Relaxed structures from a DFT study of a free-standing 4.01 nm thick (111) film of Al3Sc (Pm-3m); 17 atomic layers

They can include metastable forms, forms that only their symmetry keeps from distorting, and reference structures, such as a clean host or a free molecule. Many lattices were held, and may come from another functional.

A film (51 Al and 17 Sc atoms), relaxed in PBEsol:
68
Lattice="5.7793 0 0 2.8897 5.0051 0 0 0 52.8" pbc="T T F"
Al 5.779 1.692 7.416
Al 4.355 4.159 7.416
Al 7.204 4.159 7.416
Sc 2.89 1.668 7.596
Sc 0 0 9.945
Al 4.361 2.518 9.864
Al 7.198 2.518 9.864
Al 5.779 4.974 9.864
Al 1.446 0.835 12.263
Al 4.333 0.835 12.263
Al 2.89 3.335 12.263
Sc 5.779 3.337 12.27
Sc 2.89 1.668 14.634
Al 5.779 1.666 14.62
Al 4.332 4.172 14.62
Al 7.227 4.172 14.62
Sc 0 0 16.988
Al 2.89 0 16.978
Al 1.445 2.502 16.978
Al 4.334 2.502 16.978
Al 1.444 0.834 19.337
Al 4.335 0.834 19.337
Al 2.89 3.337 19.337
Sc 5.779 3.337 19.339
Sc 2.89 1.668 21.692
Al 5.779 1.668 21.69
Al 4.334 4.171 21.69
Al 7.224 4.171 21.69
Sc 0 0 24.046
Al 4.335 2.503 24.046
Al 7.224 2.503 24.046
Al 5.779 5.004 24.046
Al 1.445 0.834 26.4
Al 4.334 0.834 26.4
Al 2.89 3.337 26.4
Sc 5.779 3.337 26.4
Sc 2.89 1.668 28.754
Al 5.779 1.669 28.754
Al 4.335 4.171 28.754
Al 7.224 4.171 28.754
Sc 0 0 31.108
Al 2.89 0 31.11
Al 1.445 2.502 31.11
Al 4.334 2.502 31.11
Al 1.445 0.834 33.463
Al 4.334 0.834 33.463
Al 2.89 3.336 33.463
Sc 5.779 3.337 33.461
Sc 2.89 1.668 35.812
Al 5.779 1.668 35.822
Al 4.334 4.171 35.822
Al 7.224 4.171 35.822
Sc 0 0 38.166
Al 2.89 0.003 38.18
Al 1.447 2.501 38.18
Al 4.332 2.501 38.18
Al 1.443 0.833 40.537
Al 4.336 0.833 40.537
Al 2.89 3.338 40.537
Sc 5.779 3.337 40.53
Sc 2.89 1.668 42.855
Al 5.779 1.699 42.936
Al 4.361 4.156 42.936
Al 7.198 4.156 42.936
Sc 0 0 45.204
Al 4.355 2.514 45.384
Al 7.204 2.514 45.384
Al 5.779 4.981 45.384

A film (51 Al and 17 Sc atoms), relaxed in r2SCAN:
68
Lattice="5.7793 0 0 2.8897 5.0051 0 0 0 52.8" pbc="T T F"
Al 5.779 1.697 7.42
Al 4.36 4.156 7.42
Al 7.199 4.156 7.42
Sc 2.89 1.668 7.577
Sc 0 0 9.93
Al 4.36 2.517 9.862
Al 7.198 2.517 9.862
Al 5.779 4.975 9.862
Al 1.447 0.835 12.261
Al 4.333 0.835 12.261
Al 2.89 3.334 12.261
Sc 5.779 3.337 12.265
Sc 2.89 1.668 14.63
Al 5.779 1.665 14.62
Al 4.332 4.173 14.62
Al 7.227 4.173 14.62
Sc 0 0 16.984
Al 4.335 2.503 16.978
Al 7.224 2.503 16.978
Al 5.779 5.004 16.978
Al 1.443 0.833 19.337
Al 4.336 0.833 19.337
Al 2.89 3.338 19.337
Sc 5.779 3.337 19.336
Sc 2.89 1.668 21.692
Al 5.779 1.668 21.691
Al 4.334 4.171 21.691
Al 7.224 4.171 21.691
Sc 0 0 24.045
Al 4.335 2.503 24.045
Al 7.224 2.503 24.045
Al 5.779 5.005 24.045
Al 1.445 0.834 26.4
Al 4.334 0.834 26.4
Al 2.89 3.337 26.4
Sc 5.779 3.337 26.4
Sc 2.89 1.668 28.755
Al 5.779 1.669 28.755
Al 4.335 4.171 28.755
Al 7.224 4.171 28.755
Sc 0 0 31.108
Al 2.89 0 31.109
Al 1.445 2.502 31.109
Al 4.334 2.502 31.109
Al 1.446 0.835 33.463
Al 4.333 0.835 33.463
Al 2.89 3.335 33.463
Sc 5.779 3.337 33.464
Sc 2.89 1.668 35.816
Al 5.779 1.669 35.822
Al 4.335 4.171 35.822
Al 7.224 4.171 35.822
Sc 0 0 38.17
Al 2.89 0.003 38.18
Al 1.448 2.501 38.18
Al 4.332 2.501 38.18
Al 1.443 0.833 40.539
Al 4.336 0.833 40.539
Al 2.89 3.339 40.539
Sc 5.779 3.337 40.535
Sc 2.89 1.668 42.87
Al 5.779 1.698 42.938
Al 4.36 4.156 42.938
Al 7.198 4.156 42.938
Sc 0 0 45.223
Al 4.36 2.517 45.38
Al 7.199 2.517 45.38
Al 5.779 4.976 45.38
